Relaxed structures: Fd-3m Ca2Ta2O7(110) on P42/nmc ZrO2(100)

1 cell of Ca2Ta2O7(110) on 4 of ZrO2(100), with [1-10] along [010]; the film is strained by −0.1% and −2.3% in the plane and +0.7% along its normal. The learned potential PET-MAD placed the film on the substrate, for up to three pairs of terminations. DFT then relaxed up to 6 Å on each side of the interface, with the rest of the substrate held and the rest of the film rigid, and the same atoms of each slab alone.

The interface (20 Ca, 158 O, 20 Ta and 44 Zr atoms), relaxed in r2SCAN+rVV10:
242
Lattice="7.1917 0 0 0 10.4024 0 0 0 51.84" pbc="T T F"
O 1.797 0.977 6.543
O 5.393 0.977 6.543
O 1.797 6.178 6.543
O 5.393 6.178 6.543
O 1.797 3.429 6.598
O 5.393 3.429 6.598
O 1.797 8.63 6.598
O 5.393 8.63 6.598
Zr 0 2.107 6.882
Zr 3.595 2.107 6.882
Zr 0 7.309 6.882
Zr 3.595 7.309 6.882
Zr 1.799 4.759 8.148
Zr 5.394 4.759 8.148
Zr 1.799 9.96 8.148
Zr 5.394 9.96 8.148
O 0.001 0.749 8.401
O 3.597 0.749 8.401
O 3.594 3.389 8.435
O 7.19 3.389 8.435
O 0.001 5.95 8.401
O 3.597 5.95 8.401
O 3.594 8.59 8.435
O 7.19 8.59 8.435
O 1.795 4.185 10.211
O 5.391 4.185 10.211
O 1.795 9.386 10.211
O 5.391 9.386 10.211
O 1.799 1.598 10.366
O 5.394 1.598 10.366
Zr 0.003 2.546 10.369
Zr 3.599 2.546 10.369
O 1.799 6.799 10.366
O 5.394 6.799 10.366
Zr 0.003 7.747 10.369
Zr 3.599 7.747 10.369
Zr 1.798 0 12.053
Zr 5.394 0 12.053
O 0 1.041 12.053
O 3.596 1.041 12.053
O 0 3.642 12.053
O 3.596 3.642 12.053
Zr 1.798 5.201 12.053
Zr 5.394 5.201 12.053
O 0 6.242 12.053
O 3.596 6.242 12.053
O 0 8.843 12.053
O 3.596 8.843 12.053
O 1.798 1.56 13.851
O 5.394 1.56 13.851
Zr 0 2.601 13.851
Zr 3.596 2.601 13.851
O 1.798 4.16 13.851
O 5.394 4.16 13.851
O 1.798 6.761 13.851
O 5.394 6.761 13.851
Zr 0 7.802 13.851
Zr 3.596 7.802 13.851
O 1.798 9.361 13.851
O 5.394 9.361 13.851
Zr 1.798 0 15.649
Zr 5.394 0 15.649
O 0 1.041 15.649
O 3.596 1.041 15.649
O 0 3.642 15.649
O 3.596 3.642 15.649
Zr 1.798 5.201 15.649
Zr 5.394 5.201 15.649
O 0 6.242 15.649
O 3.596 6.242 15.649
O 0 8.843 15.649
O 3.596 8.843 15.649
O 1.798 1.56 17.447
O 5.394 1.56 17.447
Zr 0 2.601 17.447
Zr 3.596 2.601 17.447
O 1.798 4.16 17.447
O 5.394 4.16 17.447
O 1.798 6.761 17.447
O 5.394 6.761 17.447
Zr 0 7.802 17.447
Zr 3.596 7.802 17.447
O 1.798 9.361 17.447
O 5.394 9.361 17.447
Zr 1.798 0 19.245
Zr 5.394 0 19.245
O 0 1.041 19.245
O 3.596 1.041 19.245
O 0 3.642 19.245
O 3.596 3.642 19.245
Zr 1.798 5.201 19.245
Zr 5.394 5.201 19.245
O 0 6.242 19.245
O 3.596 6.242 19.245
O 0 8.843 19.245
O 3.596 8.843 19.245
O 1.799 1.603 20.962
Zr 0.013 2.616 21.006
Zr 3.586 2.613 21.004
O 1.798 6.787 20.975
O 5.394 6.764 21
Zr 3.598 7.739 20.977
Zr 7.19 7.739 20.978
O 5.394 9.332 20.983
O 5.394 1.535 21.082
O 1.793 4.198 21.088
O 5.395 4.172 21.082
O 1.797 9.369 21.051
O 0.047 0.986 22.806
O 3.553 0.987 22.808
O 3.664 8.783 22.82
O 7.123 8.782 22.822
Zr 5.396 10.314 22.76
O 0.005 3.596 22.858
O 3.585 3.597 22.851
O 0.024 6.157 22.935
O 3.57 6.158 22.935
Zr 1.801 10.227 22.931
Zr 1.797 5 23.127
Zr 5.392 5.007 23.125
O 5.398 1.253 24.453
Zr 0.045 2.345 24.481
Zr 3.564 2.355 24.479
Zr 0.028 7.642 24.512
Zr 3.57 7.643 24.512
O 1.799 1.224 24.61
O 1.799 9.011 24.577
O 5.39 9.239 24.633
O 1.799 3.706 24.722
O 5.38 3.735 24.696
O 5.394 6.626 24.679
O 1.797 6.526 24.778
Ta 5.394 0.02 26.193
O 3.844 1.12 26.328
O 6.946 1.119 26.331
O 3.889 8.614 26.599
O 6.898 8.613 26.598
Ca 1.799 10.218 26.555
O 1.797 7.859 27.933
O 5.393 6.855 28.123
O 5.394 0.026 28.212
O 1.798 3.977 28.259
Ta 3.672 7.703 28.32
Ta 7.114 7.703 28.32
O 1.799 0.857 28.447
Ca 0.063 2.329 28.377
Ca 3.533 2.33 28.376
O 5.394 3.356 28.52
O 0.371 6.187 29.443
O 3.224 6.187 29.444
O 3.868 8.85 29.75
O 6.918 8.849 29.75
Ta 1.798 4.873 29.84
Ca 5.394 4.933 29.974
Ta 5.393 10.247 30.119
Ca 1.798 10.229 30.331
O 4.003 1.065 30.513
O 6.784 1.064 30.512
O 0.398 3.671 30.549
O 3.197 3.671 30.55
O 1.798 1.613 31.948
O 1.798 5.648 31.929
O 5.393 6.216 31.905
O 5.393 9.445 31.919
Ta 0.01 2.425 31.958
Ta 3.586 2.425 31.959
O 5.393 3.088 31.965
Ca 0.034 7.471 32.005
Ca 3.561 7.47 32.004
O 1.798 8.824 32.03
O 3.994 1.086 33.362
O 6.793 1.085 33.36
O 0.398 3.678 33.362
O 3.197 3.677 33.365
Ta 1.798 4.981 33.787
Ca 5.393 4.986 33.788
Ca 1.798 10.182 33.787
Ta 5.393 10.185 33.786
O 0.4 6.29 34.21
O 3.195 6.288 34.212
O 3.995 8.878 34.21
O 6.792 8.879 34.21
O 5.396 0.49 35.64
O 1.798 1.062 35.64
Ca 3.597 2.382 35.641
Ca 7.19 2.381 35.638
O 5.393 3.703 35.64
O 1.795 4.274 35.639
O 5.394 6.84 35.637
Ta 0 7.584 35.639
Ta 3.595 7.584 35.639
O 1.797 8.329 35.642
O 0.398 6.287 37.068
O 3.197 6.287 37.066
O 3.994 8.879 37.068
O 6.793 8.878 37.071
Ta 1.797 4.984 37.491
Ca 5.394 4.981 37.493
Ca 1.797 10.188 37.494
Ta 5.393 10.182 37.493
O 3.996 1.089 37.916
O 6.791 1.087 37.917
O 0.4 3.677 37.916
O 3.196 3.678 37.916
O 1.798 1.639 39.343
Ta 3.596 2.383 39.345
Ta 7.191 2.383 39.345
O 5.393 3.128 39.348
O 1.8 5.691 39.346
O 5.394 6.263 39.346
Ca 0.001 7.583 39.347
Ca 3.594 7.582 39.343
O 1.797 8.904 39.346
O 5.391 9.475 39.345
O 0.408 3.637 40.742
O 3.187 3.637 40.742
O 3.968 1.016 40.753
O 6.816 1.017 40.751
Ta 5.393 10.246 41.124
Ca 1.797 10.317 41.055
Ca 5.393 4.91 41.246
Ta 1.799 4.888 41.397
O 3.929 8.873 41.642
O 6.857 8.873 41.642
O 0.366 6.21 41.763
O 3.231 6.208 41.765
O 5.391 3.431 42.85
O 5.397 0.469 42.986
O 1.796 0.892 43.025
O 1.795 4.051 43.035
Ta 3.676 7.655 43.027
Ta 7.111 7.654 43.026
Ca 0.044 2.414 43.189
Ca 3.546 2.415 43.194
O 5.395 6.772 43.212
O 1.799 7.714 43.538
O 4.041 8.759 44.532
O 6.751 8.762 44.53
Ca 1.796 10.182 44.83
Ta 5.395 10.362 44.787
O 3.899 0.906 45.298
O 6.884 0.909 45.308

The strained slab of Fd-3m Ca2Ta2O7(110) alone (20 Ca, 70 O and 20 Ta atoms), relaxed in r2SCAN+rVV10:
110
Lattice="7.1917 0 0 0 10.4024 0 0 0 33.6" pbc="T T F"
O 3.901 0.903 7.144
O 6.884 0.904 7.142
Ca 1.796 10.173 7.6
Ta 5.393 10.354 7.655
O 4.042 8.754 7.893
O 6.747 8.756 7.894
O 1.798 7.722 8.897
O 5.394 6.777 9.245
Ca 0.025 2.363 9.259
Ca 3.569 2.363 9.259
O 5.393 0.468 9.449
O 1.797 0.855 9.417
O 1.797 4.028 9.352
Ta 3.676 7.662 9.401
Ta 7.111 7.662 9.402
O 5.393 3.431 9.556
O 0.372 6.21 10.672
O 3.225 6.209 10.671
O 3.918 8.884 10.769
O 6.869 8.884 10.769
Ta 1.798 4.88 10.966
Ca 5.394 4.917 11.123
Ta 5.393 10.25 11.339
Ca 1.797 10.296 11.411
O 3.981 1.037 11.695
O 6.805 1.037 11.694
O 0.405 3.656 11.668
O 3.19 3.655 11.669
O 5.393 6.22 13.05
O 1.798 1.627 13.097
Ta 0.016 2.443 13.095
Ta 3.579 2.443 13.097
O 5.393 3.096 13.089
O 1.798 5.644 13.081
Ca 0.057 7.44 13.101
Ca 3.539 7.441 13.102
O 1.798 8.86 13.099
O 5.393 9.417 13.068
O 3.994 1.096 14.508
O 6.793 1.095 14.505
O 0.398 3.688 14.508
O 3.197 3.686 14.51
Ta 1.798 4.991 14.932
Ca 5.393 4.996 14.934
Ca 1.798 10.191 14.933
Ta 5.394 10.195 14.931
O 0.4 6.299 15.355
O 3.195 6.298 15.357
O 3.996 8.887 15.355
O 6.792 8.888 15.355
O 5.396 0.499 16.785
O 1.798 1.071 16.785
Ca 3.597 2.391 16.786
Ca 7.19 2.391 16.783
O 5.393 3.712 16.785
O 1.795 4.283 16.784
O 5.394 6.849 16.782
Ta 0 7.593 16.784
Ta 3.595 7.594 16.784
O 1.797 8.339 16.787
O 0.398 6.297 18.214
O 3.197 6.296 18.211
O 3.994 8.889 18.213
O 6.793 8.887 18.216
Ta 1.798 4.993 18.637
Ca 5.394 4.99 18.639
Ca 1.797 10.197 18.639
Ta 5.394 10.192 18.638
O 3.996 1.098 19.061
O 6.791 1.097 19.063
O 0.4 3.686 19.061
O 3.197 3.687 19.061
O 1.798 1.648 20.488
Ta -0.001 2.393 20.49
Ta 3.596 2.392 20.49
O 5.393 3.138 20.493
O 1.8 5.701 20.491
O 5.394 6.273 20.491
Ca 0.002 7.592 20.492
Ca 3.594 7.592 20.489
O 1.797 8.914 20.491
O 5.391 9.484 20.49
O 3.968 1.025 21.899
O 6.816 1.027 21.897
O 0.409 3.646 21.887
O 3.187 3.647 21.887
Ca 1.797 10.327 22.2
Ta 5.393 10.256 22.269
Ca 5.394 4.919 22.392
Ta 1.799 4.897 22.542
O 3.929 8.883 22.788
O 6.857 8.883 22.787
O 0.366 6.22 22.909
O 3.231 6.217 22.911
O 5.391 3.441 23.995
O 5.397 0.478 24.132
O 1.796 0.901 24.171
O 1.795 4.06 24.18
Ta 3.677 7.664 24.172
Ta 7.112 7.664 24.171
Ca 0.044 2.424 24.334
Ca 3.546 2.424 24.34
O 5.395 6.781 24.358
O 1.799 7.723 24.683
O 4.041 8.769 25.677
O 6.751 8.772 25.675
Ta 5.395 10.371 25.933
Ca 1.796 10.192 25.975
O 3.899 0.916 26.443
O 6.884 0.919 26.454
